Relaxed crystal structures

Na2AgAs2 (C2/m), relaxed in r2SCAN:
{"group": "C2/m", "cell": {"a": 10.93, "b": 4.465, "c": 10.284, "beta": 119.05}, "sites": [["Na", "4i", 0.0031, 0, 0.185], ["Na", "4i", 0.187, 0, 0.6012], ["Ag", "4i", 0.2763, 0, 0.1432], ["As", "4i", 0.3741, 0, 0.9406], ["As", "4i", 0.4834, 0, 0.6082]]}

Ca2MgGe2 (C2/m), relaxed in r2SCAN:
{"group": "C2/m", "cell": {"a": 11.479, "b": 4.51, "c": 10.695, "beta": 119.9}, "sites": [["Mg", "4i", 0.2178, 0, 0.3726], ["Ca", "4i", 0.3228, 0, 0.9017], ["Ca", "4i", 0.515, 0, 0.6841], ["Ge", "4i", 0.0201, 0, 0.8875], ["Ge", "4i", 0.1304, 0, 0.5724]]}

Ca2ZnGe2 (C2/m), relaxed in r2SCAN:
{"group": "C2/m", "cell": {"a": 10.643, "b": 4.497, "c": 10.55, "beta": 118.89}, "sites": [["Zn", "4i", 0.2203, 0, 0.3528], ["Ca", "4i", 0.3164, 0, 0.8967], ["Ca", "4i", 0.4894, 0, 0.6706], ["Ge", "4i", 0.0171, 0, 0.885], ["Ge", "4i", 0.1386, 0, 0.5577]]}

Ca2RuGe2 (C2/m), relaxed in r2SCANh:
{"group": "C2/m", "cell": {"a": 10.929, "b": 4.362, "c": 10.465, "beta": 120.12}, "sites": [["Ca", "4i", 0.0078, 0, 0.1744], ["Ca", "4i", 0.1842, 0, 0.604], ["Ru", "4i", 0.2749, 0, 0.1221], ["Ge", "4i", 0.3386, 0, 0.9303], ["Ge", "4i", 0.4969, 0, 0.3733]]}
